Relaxed structures from a DFT study of these cases:
- tetrakis(ethylmethylamido)hafnium adsorbed on a full inhibitor layer of 3-hexyne (bound by hexyne → C6H9* + ½ H2; 2.7 per nm²) on bare Cu(111)
- the reaction Hf(NEtMe)4 → C12H31HfN4* + H* (by C-H scission; Hf(NEtMe)4 = tetrakis(ethylmethylamido)hafnium) at a full inhibitor layer of 3-hexyne (bound by hexyne → C6H9* + ½ H2; 2.7 per nm²) on bare Cu(111)
- the reaction Hf(NEtMe)4 → Hf(NEtMe)3* + NEtMe* (Hf(NEtMe)4 = tetrakis(ethylmethylamido)hafnium) at a full inhibitor layer of 3-hexyne (bound by hexyne → C6H9* + ½ H2; 2.7 per nm²) on bare Cu(111)
- tetrakis(ethylmethylamido)hafnium adsorbed on a full inhibitor layer of 3-hexyne (bound by hexyne → C6H9* + ½ H2; 2.7 per nm²), less one molecule per cell, on bare Cu(111)
- the reaction Hf(NEtMe)4 → C12H31HfN4* + H* (by C-H scission; Hf(NEtMe)4 = tetrakis(ethylmethylamido)hafnium) at a full inhibitor layer of 3-hexyne (bound by hexyne → C6H9* + ½ H2; 2.7 per nm²), less one molecule per cell, on bare Cu(111)
- the reaction Hf(NEtMe)4 → Hf(NEtMe)3* + NEtMe* (Hf(NEtMe)4 = tetrakis(ethylmethylamido)hafnium) at a full inhibitor layer of 3-hexyne (bound by hexyne → C6H9* + ½ H2; 2.7 per nm²), less one molecule per cell, on bare Cu(111)

They can include metastable forms and reference structures, such as a clean host or a free molecule. Learned potentials proposed many of the starting structures, and made any amorphous part.

A slab (C36Cu108H68HfN4), relaxed in r2SCAN+rVV10 with the first 54 atoms held:
217
Lattice="13.0813 0 0 -6.5407 11.3288 0 0 0 30" pbc="T T F"
Cu 2.907 0 6
Cu 7.267 0 6
Cu 11.628 0 6
Cu 0.727 1.259 6
Cu 5.087 1.259 6
Cu 9.448 1.259 6
Cu -1.454 2.518 6
Cu 2.907 2.518 6
Cu 7.267 2.518 6
Cu 0.727 3.776 6
Cu 5.087 3.776 6
Cu 9.448 3.776 6
Cu -1.454 5.035 6
Cu 2.907 5.035 6
Cu 7.267 5.035 6
Cu -3.634 6.294 6
Cu 0.727 6.294 6
Cu 5.087 6.294 6
Cu -1.454 7.553 6
Cu 2.907 7.553 6
Cu 7.267 7.553 6
Cu -3.634 8.811 6
Cu 0.727 8.811 6
Cu 5.087 8.811 6
Cu -5.814 10.07 6
Cu -1.453 10.07 6
Cu 2.907 10.07 6
Cu 1.454 0 8.056
Cu 5.814 0 8.056
Cu 10.174 0 8.056
Cu -0.727 1.259 8.056
Cu 3.634 1.259 8.056
Cu 7.994 1.259 8.056
Cu 1.454 2.518 8.056
Cu 5.814 2.518 8.056
Cu 10.174 2.518 8.056
Cu -0.727 3.776 8.056
Cu 3.634 3.776 8.056
Cu 7.994 3.776 8.056
Cu -2.907 5.035 8.056
Cu 1.454 5.035 8.056
Cu 5.814 5.035 8.056
Cu -0.727 6.294 8.056
Cu 3.634 6.294 8.056
Cu 7.994 6.294 8.056
Cu -2.907 7.553 8.056
Cu 1.454 7.553 8.056
Cu 5.814 7.553 8.056
Cu -5.087 8.811 8.056
Cu -0.727 8.811 8.056
Cu 3.634 8.811 8.056
Cu -2.907 10.07 8.056
Cu 1.454 10.07 8.056
Cu 5.814 10.07 8.056
Cu 4.363 0.012 10.114
Cu 8.721 0.006 10.105
Cu 2.137 1.236 10.105
Cu 10.891 1.238 10.116
Cu 6.52 1.257 10.126
Cu -0.007 2.513 10.104
Cu 4.371 2.48 10.097
Cu 8.73 2.494 10.106
Cu -2.168 3.772 10.121
Cu 2.165 3.751 10.075
Cu 6.544 3.79 10.102
Cu -0.006 5.026 10.142
Cu 4.328 5.016 10.126
Cu 8.706 5.057 10.104
Cu -2.169 6.277 10.099
Cu 2.164 6.273 10.076
Cu 6.52 6.295 10.094
Cu -0.005 7.529 10.127
Cu 4.365 7.524 10.116
Cu 8.713 7.55 10.081
Cu -2.17 8.826 10.067
Cu 2.177 8.803 10.062
Cu 6.53 8.779 10.127
Cu -4.347 10.047 10.09
Cu 4.38 10.045 10.149
Cu -0.002 10.082 10.084
Cu 6.519 11.302 10.082
Cu 7.288 0.014 12.13
Cu 2.897 2.47 12.063
Cu 7.267 2.544 12.106
Cu -1.462 2.556 12.137
Cu 5.061 3.726 12.097
Cu 9.414 3.824 12.073
Cu -3.591 6.296 12.144
Cu -1.444 7.622 12.135
Cu 2.867 7.557 12.069
Cu 0.726 8.859 12.105
Cu -5.759 10.028 12.085
Cu 2.884 10.03 12.087
Cu -1.438 10.106 12.125
Cu -3.654 11.314 12.106
Cu 0.674 1.191 12.178
Cu 9.446 1.247 12.225
Cu 0.743 3.671 12.176
Cu 2.805 5.004 12.167
Cu -1.45 5.05 12.247
Cu 7.229 5.071 12.181
Cu 4.963 6.168 12.207
Cu 0.734 6.41 12.223
Cu 7.367 7.537 12.175
Cu 5.077 8.744 12.245
Cu -3.599 8.832 12.156
Cu 5.11 11.198 12.216
Cu 5.097 1.254 12.303
H -2.895 7.568 13.06
C 10.98 1.22 13.718
C 12.324 1.309 13.698
C 0.04 4.882 13.717
C 1.387 5.016 13.672
C 6.568 6.372 13.671
C 5.581 7.317 13.713
C 5.031 1.006 14.264
C 9.719 1.176 14.308
C -1.177 4.943 14.38
C 5.032 8.402 14.375
H 3.951 8.438 14.484
H 9.361 0.188 14.592
H 3.529 2.476 14.621
H 9.41 3.29 14.6
H -1.687 4.004 14.573
H 2.948 0.844 14.655
H 3.244 4.806 14.748
H 7.977 5.16 14.755
H -1.19 7.051 14.777
C 5.976 0.353 14.877
H 0.773 2.227 14.857
H 5.753 4.005 14.945
H -3.582 8.677 14.87
H -0.274 9.045 14.941
H 1.456 9.262 14.862
H 0.68 0.501 15.049
C 0.062 1.403 14.98
C 3.785 1.474 14.989
H 7.995 2.299 14.955
C 9.085 2.337 15.028
C 2.188 4.983 14.967
C 7.064 5.726 14.959
H 6.867 9.331 14.986
H 2.326 7.129 15.108
H -2.468 10.01 15.11
C -1.613 6.132 15.191
H -2.702 6.237 15.182
C 5.816 9.297 15.287
H 5.422 10.313 15.255
C 0.564 9.526 15.449
C 0.391 11.014 15.496
H 1.84 4.139 15.58
C 6.038 4.816 15.625
C -3.231 9.421 15.62
C 2.042 6.287 15.742
H 7.341 6.536 15.65
H -4.09 10.057 15.844
H 5.136 5.373 15.89
H 7.726 0.246 15.987
H 9.357 2.325 16.093
H 1.007 6.446 16.055
H -1.303 2.533 16.226
H -1.291 6.048 16.238
C -0.738 1.599 16.262
H 5.755 8.951 16.329
H 11.63 0.789 16.427
H 0.694 9.077 16.441
C 3.868 1.49 16.51
H 6.448 4.365 16.534
H 2.681 6.289 16.631
H 4.664 2.162 16.845
H -1.606 8.586 16.843
C -2.679 8.759 16.808
H 4.092 0.497 16.909
H 2.924 1.833 16.945
H 7.823 8.113 16.854
H 10.215 4.454 17.031
H -0.066 1.647 17.125
H -0.397 4.461 17.47
N -3.381 8.274 17.815
C -4.829 8.49 17.783
H -5.068 9.557 17.852
C 10.072 4.572 18.115
H 9.155 5.182 18.221
H 8.89 2.781 18.388
H -0.063 7.887 18.4
H 1.128 10.073 18.442
H 10.626 2.508 18.487
C -0.6 4.691 18.525
H 7.785 7.97 18.618
H -0.608 10.317 18.63
C 9.829 3.206 18.748
N -1.894 5.32 18.693
H 0.188 5.356 18.884
H -0.522 3.751 19.085
C 0.28 9.893 19.105
Hf -2.531 7.082 19.412
C 0.102 8.401 19.363
H 6.98 5.489 19.525
H 9.785 3.28 19.836
H 1.036 7.975 19.76
H 0.466 10.432 20.035
N -1.003 8.074 20.26
C 6.899 5.623 20.606
H 6.304 6.518 20.794
N 9.076 6.835 20.759
H -3.788 8.93 20.89
H 6.349 4.771 21.01
H 8.834 4.796 21.039
H 7.627 8.383 21.035
C 8.283 5.717 21.241
C -4.419 8.124 21.293
C -0.807 8.521 21.623
H -0.808 9.614 21.716
H 0.149 8.157 22.022
H 8.183 5.787 22.335
H -1.603 8.133 22.261
H -4.322 8.16 22.386

A slab (C36Cu108H68HfN4, net moment 0.7 μB), relaxed in r2SCAN+rVV10 with the first 54 atoms held:
217
Lattice="13.0813 0 0 -6.5407 11.3288 0 0 0 30" pbc="T T F"
Cu 2.907 0 6
Cu 7.267 0 6
Cu 11.628 0 6
Cu 0.727 1.259 6
Cu 5.087 1.259 6
Cu 9.448 1.259 6
Cu -1.454 2.518 6
Cu 2.907 2.518 6
Cu 7.267 2.518 6
Cu 0.727 3.776 6
Cu 5.087 3.776 6
Cu 9.448 3.776 6
Cu -1.454 5.035 6
Cu 2.907 5.035 6
Cu 7.267 5.035 6
Cu -3.634 6.294 6
Cu 0.727 6.294 6
Cu 5.087 6.294 6
Cu -1.454 7.553 6
Cu 2.907 7.553 6
Cu 7.267 7.553 6
Cu -3.634 8.811 6
Cu 0.727 8.811 6
Cu 5.087 8.811 6
Cu -5.814 10.07 6
Cu -1.453 10.07 6
Cu 2.907 10.07 6
Cu 1.454 0 8.056
Cu 5.814 0 8.056
Cu 10.174 0 8.056
Cu -0.727 1.259 8.056
Cu 3.634 1.259 8.056
Cu 7.994 1.259 8.056
Cu 1.454 2.518 8.056
Cu 5.814 2.518 8.056
Cu 10.174 2.518 8.056
Cu -0.727 3.776 8.056
Cu 3.634 3.776 8.056
Cu 7.994 3.776 8.056
Cu -2.907 5.035 8.056
Cu 1.454 5.035 8.056
Cu 5.814 5.035 8.056
Cu -0.727 6.294 8.056
Cu 3.634 6.294 8.056
Cu 7.994 6.294 8.056
Cu -2.907 7.553 8.056
Cu 1.454 7.553 8.056
Cu 5.814 7.553 8.056
Cu -5.087 8.811 8.056
Cu -0.727 8.811 8.056
Cu 3.634 8.811 8.056
Cu -2.907 10.07 8.056
Cu 1.454 10.07 8.056
Cu 5.814 10.07 8.056
Cu 2.153 1.22 10.131
Cu 6.535 1.245 10.121
Cu 10.89 1.233 10.124
Cu 0.001 2.51 10.103
Cu 4.364 2.501 10.057
Cu 8.744 2.489 10.102
Cu -2.162 3.764 10.121
Cu 2.166 3.751 10.069
Cu 6.547 3.79 10.09
Cu -0.008 5.021 10.14
Cu 4.327 5.037 10.111
Cu 8.704 5.049 10.107
Cu -2.178 6.258 10.094
Cu 2.16 6.278 10.065
Cu 6.521 6.297 10.096
Cu -0.015 7.522 10.115
Cu 4.368 7.537 10.105
Cu 8.701 7.543 10.084
Cu -2.175 8.815 10.073
Cu 2.173 8.82 10.057
Cu 6.532 8.781 10.136
Cu -4.326 10.068 10.126
Cu -0.012 10.091 10.109
Cu 4.385 10.053 10.149
Cu -2.173 11.316 10.102
Cu 6.524 11.306 10.08
Cu 8.693 0.013 10.168
Cu 2.875 7.56 12.042
Cu 5.073 1.356 12.126
Cu 2.907 2.503 12.067
Cu -1.45 2.552 12.135
Cu 7.282 2.56 12.08
Cu 5.068 3.763 12.07
Cu 9.427 3.82 12.074
Cu 2.83 5.02 12.139
Cu -1.451 7.549 12.122
Cu -3.626 8.79 12.136
Cu 0.735 8.807 12.067
Cu -5.745 10.044 12.08
Cu 2.902 10.032 12.09
Cu 0.698 1.193 12.174
Cu 0.762 3.679 12.169
Cu 7.246 5.077 12.173
Cu 4.994 6.193 12.184
Cu -3.598 6.283 12.157
Cu 0.746 6.376 12.202
Cu 7.336 7.535 12.201
Cu -1.459 9.988 12.178
Cu 5.12 11.21 12.217
Cu 2.973 0.006 12.263
Cu 9.447 1.245 12.287
Cu -1.436 5.029 12.26
Cu 5.072 8.753 12.254
Cu 0.722 11.327 12.304
H -2.892 7.561 13.074
C 4.425 0.311 13.727
C -0.716 1.288 13.694
C 11.019 1.325 13.734
C 1.444 5.048 13.69
C 6.509 6.322 13.709
C -0.867 11.089 13.737
C 0.114 4.86 13.751
C 5.63 7.34 13.767
C 9.787 1.319 14.382
C -1.118 4.886 14.382
C 4.944 8.381 14.365
H 0.621 8.916 14.371
C 0.351 11.057 14.413
H 9.439 3.45 14.515
H 3.869 8.257 14.486
H -1.595 3.928 14.565
H 6.885 4.475 14.721
H 9.461 0.358 14.772
H 0.857 2.15 14.829
H 4.707 2.792 14.779
H 3.109 4.289 14.784
H -3.74 9.539 14.82
H 7.201 0.641 14.917
H 2.785 1.099 14.873
C 2.333 5.047 14.925
C 6.931 5.545 14.95
H 2.872 6.002 14.936
H -1.151 6.982 14.872
H 6.605 9.637 14.861
H 0.702 0.427 15.027
C 3.828 0.825 15.032
C 0.119 1.352 14.966
C 0.933 9.789 14.962
H 2.027 9.8 14.98
H 8.098 2.468 15.081
C 9.188 2.528 15.05
H 7.998 5.754 15.107
C -1.562 6.035 15.232
H -2.651 6.133 15.237
C 5.604 9.411 15.232
H 5.028 10.337 15.231
H -4.429 8.052 15.455
C 4.599 2.035 15.563
C -3.934 8.989 15.742
H 3.845 0.033 15.789
H 5.601 1.753 15.892
H 5.068 5.637 16.047
H 0.592 9.615 15.993
H 9.548 2.622 16.087
C 6.129 5.839 16.211
H -1.76 9.242 16.184
C -0.642 1.58 16.267
H -1.154 2.544 16.256
H 1.062 3.891 16.259
C 1.626 4.826 16.257
H -1.231 5.9 16.272
H 5.689 9.067 16.274
H -4.671 9.561 16.326
H 11.689 0.807 16.443
H 4.075 2.484 16.412
H 2.184 7.758 16.406
H 0.927 5.636 16.477
H 6.227 6.883 16.514
C -2.683 8.767 16.499
H 6.47 5.208 17.036
H 0.053 1.578 17.111
H 2.359 4.784 17.068
H 8.971 6.512 17.201
H 3.02 9.08 17.226
H 3.671 7.443 17.311
C 2.746 8.026 17.301
N -2.606 7.965 17.577
H -2.137 4.717 17.877
C -3.813 7.238 17.965
H 1.259 10.348 17.953
H 8.425 7.912 18.148
H -0.749 3.731 18.301
H 1.742 6.657 18.597
C 1.927 7.735 18.554
N 0.644 8.422 18.626
C -1.527 4.384 18.724
C 0.779 9.857 18.809
H -3.632 6.685 18.896
H -0.204 10.325 18.927
Hf -1.144 7.527 19.008
H 10.206 2.747 19.144
N -0.897 5.548 19.325
H 2.53 7.989 19.443
H -2.477 10.074 19.618
C 10.677 3.577 19.676
H 1.369 10.097 19.706
H 0.911 4.582 19.86
H 9.89 4.206 20.098
C 0.129 5.219 20.299
H 11.254 3.155 20.501
C -2.533 9.67 20.634
H 0.624 6.13 20.66
N -1.937 8.349 20.696
H -3.597 9.667 20.906
H -0.27 4.706 21.183
H -2.022 10.379 21.301
H -3.701 6.475 21.738
C -1.988 7.762 22.023
H -1.287 6.923 22.066
C -3.371 7.256 22.426
H -4.113 8.056 22.414
H -1.637 8.495 22.767
H -3.351 6.838 23.435

A slab (C36Cu108H68HfN4), relaxed in r2SCAN+rVV10 with the first 54 atoms held:
217
Lattice="13.0813 0 0 -6.5407 11.3288 0 0 0 30" pbc="T T F"
Cu 2.907 0 6
Cu 7.267 0 6
Cu 11.628 0 6
Cu 0.727 1.259 6
Cu 5.087 1.259 6
Cu 9.448 1.259 6
Cu -1.454 2.518 6
Cu 2.907 2.518 6
Cu 7.267 2.518 6
Cu 0.727 3.776 6
Cu 5.087 3.776 6
Cu 9.448 3.776 6
Cu -1.454 5.035 6
Cu 2.907 5.035 6
Cu 7.267 5.035 6
Cu -3.634 6.294 6
Cu 0.727 6.294 6
Cu 5.087 6.294 6
Cu -1.454 7.553 6
Cu 2.907 7.553 6
Cu 7.267 7.553 6
Cu -3.634 8.811 6
Cu 0.727 8.811 6
Cu 5.087 8.811 6
Cu -5.814 10.07 6
Cu -1.453 10.07 6
Cu 2.907 10.07 6
Cu 1.454 0 8.056
Cu 5.814 0 8.056
Cu 10.174 0 8.056
Cu -0.727 1.259 8.056
Cu 3.634 1.259 8.056
Cu 7.994 1.259 8.056
Cu 1.454 2.518 8.056
Cu 5.814 2.518 8.056
Cu 10.174 2.518 8.056
Cu -0.727 3.776 8.056
Cu 3.634 3.776 8.056
Cu 7.994 3.776 8.056
Cu -2.907 5.035 8.056
Cu 1.454 5.035 8.056
Cu 5.814 5.035 8.056
Cu -0.727 6.294 8.056
Cu 3.634 6.294 8.056
Cu 7.994 6.294 8.056
Cu -2.907 7.553 8.056
Cu 1.454 7.553 8.056
Cu 5.814 7.553 8.056
Cu -5.087 8.811 8.056
Cu -0.727 8.811 8.056
Cu 3.634 8.811 8.056
Cu -2.907 10.07 8.056
Cu 1.454 10.07 8.056
Cu 5.814 10.07 8.056
Cu 8.703 0.009 10.112
Cu 2.145 1.23 10.106
Cu 6.521 1.246 10.114
Cu 10.897 1.245 10.116
Cu -0.011 2.513 10.107
Cu 4.368 2.469 10.097
Cu 8.727 2.49 10.106
Cu 2.172 3.75 10.071
Cu -2.162 3.777 10.115
Cu 6.547 3.79 10.099
Cu 0.013 5.017 10.104
Cu 4.333 5.015 10.121
Cu 8.701 5.046 10.078
Cu -2.163 6.287 10.084
Cu 2.157 6.267 10.087
Cu 6.527 6.299 10.086
Cu 0.014 7.528 10.106
Cu 4.357 7.52 10.099
Cu -4.347 7.581 10.119
Cu -2.174 8.835 10.112
Cu 2.159 8.812 10.068
Cu 6.519 8.772 10.128
Cu 4.376 10.048 10.133
Cu -4.345 10.053 10.094
Cu -0.033 10.07 10.098
Cu 6.522 11.306 10.071
Cu -2.155 11.306 10.166
Cu 2.903 0.027 12.1
Cu 2.89 2.489 12.078
Cu 7.246 2.529 12.091
Cu 5.076 3.722 12.087
Cu 9.432 3.826 12.054
Cu -3.577 6.276 12.07
Cu -1.428 7.586 12.055
Cu 2.836 7.553 12.052
Cu 0.673 8.866 12.117
Cu -5.785 10.034 12.058
Cu 2.901 10.028 12.059
Cu 0.694 11.288 12.123
Cu 0.657 1.206 12.171
Cu 9.448 1.22 12.205
Cu -1.469 2.617 12.182
Cu 0.767 3.683 12.166
Cu 2.818 5.013 12.163
Cu -1.375 5.089 12.208
Cu 7.262 5.076 12.176
Cu 5.024 6.164 12.162
Cu 7.371 7.539 12.176
Cu 5.038 8.732 12.231
Cu -3.572 8.837 12.207
Cu 5.121 11.212 12.188
Cu 5.091 1.254 12.301
Cu 0.723 6.407 12.292
Cu -1.387 10.128 13.009
C 1.413 5.026 13.632
C 12.275 1.267 13.684
C 10.938 1.445 13.742
C 6.563 6.47 13.727
C -0.014 5.015 13.791
C 5.552 7.348 13.771
N -2.88 9.118 14.013
H 1.042 11.28 13.978
C 5.02 0.968 14.242
H 8.96 3.312 14.245
H -1.616 7.42 14.194
C 9.699 1.289 14.336
H 3.339 2.339 14.317
H 3.598 7.817 14.289
C 4.611 8.219 14.282
C 0.245 10.588 14.331
H -3.973 10.855 14.375
H -2.671 5.086 14.534
H 1.7 9.011 14.482
H 3.355 5.008 14.565
H 7.746 2.118 14.733
C -2.398 7.955 14.749
H 7.536 8.907 14.714
H 9.515 0.31 14.777
C 8.803 2.393 14.819
H 5.32 3.689 14.8
H 7.164 4.714 14.802
H 0.727 0.445 14.912
C 0.052 1.306 14.945
H 0.706 2.183 14.87
C 2.301 5.006 14.865
H -3.196 7.232 14.946
C -3.672 9.943 14.91
H 5.62 10.032 14.896
C 5.722 0.033 14.973
C 4.109 1.92 14.984
C -0.61 4.715 14.992
C 7.112 5.793 14.972
H 8.158 6.112 15.06
C 0.896 9.447 15.083
C 4.843 9.354 15.24
H 0.198 8.638 15.311
H 3.92 9.925 15.349
H 2.147 4.043 15.378
C -2.031 4.833 15.385
H 2.128 7.107 15.362
C -4.888 9.264 15.511
C 4.901 3.066 15.598
H -1.972 8.26 15.716
H -3.018 10.289 15.738
H 3.566 1.388 15.772
H 10.681 3.905 15.829
H 0.036 4.315 15.778
H 8.999 2.634 15.871
C 2.078 6.142 15.863
H 1.354 9.779 16.03
H -4.613 8.413 16.132
H -5.451 9.959 16.141
H 5.738 2.687 16.195
H 4.28 3.69 16.243
H -2.164 5.605 16.156
H 5.299 5.857 16.161
H 5.126 8.983 16.234
C -0.702 1.333 16.268
H 11.759 2.227 16.345
H 1.101 6.082 16.34
C 6.36 6.094 16.26
H 11.727 0.465 16.381
H 6.444 7.15 16.524
H 8.374 0.7 16.632
H 2.845 6.121 16.642
H 0.003 1.34 17.103
H 6.765 5.504 17.086
H 2.468 0.24 17.206
H -3.41 7.198 17.297
Hf -1.042 11.033 17.273
H -0.704 7.226 17.5
C 8.503 0.526 17.703
H 2.409 1.93 17.687
H 0.474 8.511 17.758
H 2.761 11.098 17.802
H 9.896 2.17 17.933
N -1.525 9.148 17.909
C 2.748 0.933 18.004
C -0.499 8.136 18.083
H 8.203 2.603 18.241
N 0.719 11.325 18.226
N 4.172 0.881 18.272
H -3.529 9.538 18.323
C 8.957 1.822 18.37
C -3.296 7.403 18.363
H 5.173 3.497 18.502
C -2.761 8.814 18.61
H -2.637 6.641 18.781
H 8.808 7.292 18.836
H 2.169 0.654 18.898
H 3.462 3.501 18.941
H -0.403 7.836 19.138
C 4.455 3.176 19.258
H 9.126 1.685 19.439
C 4.524 1.664 19.454
C 0.834 10.835 19.589
H -2.616 8.933 19.699
H 1.64 10.092 19.676
H 5.539 1.401 19.759
H -0.097 10.353 19.901
H 4.688 3.688 20.194
H 7.582 0.308 20.309
H 3.858 1.377 20.285

A slab (C36Cu108H68HfN4), relaxed in r2SCAN+rVV10 with the first 54 atoms held:
217
Lattice="13.0813 0 0 -6.5407 11.3288 0 0 0 30" pbc="T T F"
Cu 2.907 0 6
Cu 7.267 0 6
Cu 11.628 0 6
Cu 0.727 1.259 6
Cu 5.087 1.259 6
Cu 9.448 1.259 6
Cu -1.454 2.518 6
Cu 2.907 2.518 6
Cu 7.267 2.518 6
Cu 0.727 3.776 6
Cu 5.087 3.776 6
Cu 9.448 3.776 6
Cu -1.454 5.035 6
Cu 2.907 5.035 6
Cu 7.267 5.035 6
Cu -3.634 6.294 6
Cu 0.727 6.294 6
Cu 5.087 6.294 6
Cu -1.454 7.553 6
Cu 2.907 7.553 6
Cu 7.267 7.553 6
Cu -3.634 8.811 6
Cu 0.727 8.811 6
Cu 5.087 8.811 6
Cu -5.814 10.07 6
Cu -1.453 10.07 6
Cu 2.907 10.07 6
Cu 1.454 0 8.056
Cu 5.814 0 8.056
Cu 10.174 0 8.056
Cu -0.727 1.259 8.056
Cu 3.634 1.259 8.056
Cu 7.994 1.259 8.056
Cu 1.454 2.518 8.056
Cu 5.814 2.518 8.056
Cu 10.174 2.518 8.056
Cu -0.727 3.776 8.056
Cu 3.634 3.776 8.056
Cu 7.994 3.776 8.056
Cu -2.907 5.035 8.056
Cu 1.454 5.035 8.056
Cu 5.814 5.035 8.056
Cu -0.727 6.294 8.056
Cu 3.634 6.294 8.056
Cu 7.994 6.294 8.056
Cu -2.907 7.553 8.056
Cu 1.454 7.553 8.056
Cu 5.814 7.553 8.056
Cu -5.087 8.811 8.056
Cu -0.727 8.811 8.056
Cu 3.634 8.811 8.056
Cu -2.907 10.07 8.056
Cu 1.454 10.07 8.056
Cu 5.814 10.07 8.056
Cu 8.701 0.007 10.111
Cu 2.146 1.232 10.106
Cu 6.519 1.243 10.116
Cu 10.893 1.235 10.104
Cu 0.002 2.516 10.098
Cu 4.371 2.475 10.089
Cu 8.724 2.489 10.104
Cu -2.165 3.771 10.116
Cu 2.172 3.755 10.08
Cu 6.541 3.78 10.093
Cu -0.011 5.027 10.146
Cu 4.342 5.026 10.128
Cu 8.707 5.044 10.071
Cu -2.164 6.275 10.104
Cu 2.171 6.271 10.069
Cu 6.531 6.291 10.084
Cu 0.012 7.533 10.098
Cu 4.366 7.52 10.105
Cu -4.347 7.577 10.12
Cu -2.173 8.834 10.109
Cu 2.158 8.811 10.063
Cu 6.517 8.771 10.134
Cu 4.379 10.045 10.134
Cu -4.348 10.054 10.093
Cu -0.039 10.07 10.103
Cu 6.522 11.306 10.074
Cu -2.159 11.309 10.168
Cu -1.419 7.558 12.047
Cu 2.869 7.575 12.042
Cu 2.899 0.029 12.099
Cu 2.887 2.496 12.069
Cu 7.237 2.516 12.104
Cu -1.452 2.553 12.111
Cu 5.072 3.74 12.09
Cu 9.414 3.809 12.056
Cu 7.265 5.035 12.137
Cu -3.59 6.266 12.083
Cu 0.685 8.854 12.108
Cu 2.89 10.038 12.057
Cu 7.289 10.025 12.061
Cu 0.689 11.292 12.128
Cu 0.673 1.197 12.174
Cu 9.434 1.235 12.211
Cu 0.751 3.714 12.172
Cu 2.844 5.033 12.151
Cu 5.056 6.187 12.197
Cu 0.773 6.405 12.209
Cu 7.363 7.507 12.166
Cu -3.579 8.833 12.189
Cu 5.107 11.203 12.198
Cu 5.076 1.275 12.295
Cu -1.464 5.047 12.315
Cu 5.036 8.751 12.256
Cu -1.37 10.136 12.942
C 12.295 1.242 13.677
C 10.952 1.341 13.699
C 1.286 5.14 13.703
C 0.009 4.664 13.794
C 6.534 6.665 13.783
C 5.404 7.371 13.86
H 7.527 0.023 13.971
N -2.876 9.188 13.976
C 5.003 1.094 14.245
H -1.53 7.567 14.15
C 9.704 1.357 14.311
H 3.343 2.48 14.292
H 9.24 3.475 14.259
H 3.417 7.873 14.265
C 4.448 8.225 14.342
C 0.182 10.67 14.333
H -1.688 3.594 14.397
H -3.98 10.918 14.358
C -1.128 4.507 14.54
H 1.599 9.055 14.515
H 3.267 5.198 14.552
H 9.378 0.414 14.744
H 5.328 3.838 14.729
H 7.187 4.862 14.737
C -2.362 8.036 14.7
H 7.524 8.988 14.684
H 0.723 2.134 14.887
H 7.962 2.459 14.931
C 9.047 2.588 14.877
C 2.234 5.056 14.888
H -3.114 7.252 14.851
C -3.67 10.001 14.882
C 5.689 0.156 14.978
H 0.666 0.399 14.98
C 0.03 1.288 14.964
C 4.113 2.076 14.967
C 7.148 5.934 14.96
H 8.2 6.24 15.008
C 0.833 9.551 15.12
H 5.57 9.914 15.085
H 2.183 4.045 15.311
C 4.678 9.339 15.325
H 3.827 10.02 15.319
H 0.119 8.785 15.427
C 4.915 3.234 15.544
C -4.877 9.302 15.48
H 1.813 7.077 15.572
H -1.977 8.339 15.685
H -3.012 10.343 15.708
H 3.571 1.572 15.774
C -1.492 5.268 15.778
H -1.042 6.257 15.81
H 9.42 2.813 15.885
H -2.576 5.368 15.874
C 1.927 6.074 15.985
H -4.588 8.417 16.045
H 1.337 9.924 16.028
H 5.756 2.866 16.143
H 4.302 3.874 16.18
H 5.4 5.92 16.244
H -5.417 9.962 16.165
C -0.77 1.386 16.258
H 11.736 2.313 16.293
C 6.459 6.178 16.296
H 4.784 8.945 16.345
H 11.611 0.556 16.364
H 1.007 5.824 16.512
H 6.533 7.229 16.584
H 8.352 0.935 16.659
H -1.146 4.719 16.665
H 2.741 6.096 16.717
H 2.418 0.331 17.107
H -0.098 1.376 17.12
H 6.92 5.575 17.083
H -3.249 7.254 17.246
Hf -1.078 11.204 17.272
H 2.283 2.006 17.62
C 8.458 0.772 17.734
H -0.553 7.404 17.695
H 9.25 0.013 17.859
C 2.651 1.016 17.926
H 0.542 8.767 17.911
N -1.493 9.301 17.91
H 9.865 2.398 18.001
N 7.201 0.252 18.236
N 4.069 1.012 18.231
H 8.167 2.862 18.221
C -0.427 8.364 18.213
H -3.535 9.61 18.189
C -3.209 7.491 18.31
C 8.901 2.072 18.398
H 5.057 3.638 18.452
C -2.754 8.931 18.545
H -4.207 7.347 18.73
H 2.059 0.698 18.798
H 3.323 3.639 18.786
H -2.542 6.772 18.788
C 4.297 3.331 19.171
H -0.375 8.146 19.292
C 4.364 1.824 19.408
H 9.02 1.95 19.476
H -2.683 9.09 19.637
C 0.74 11.132 19.617
H 5.366 1.577 19.765
H 1.556 10.407 19.752
H -0.191 10.639 19.913
H 4.469 3.869 20.106
H 3.665 1.553 20.216
H 7.447 0.628 20.321
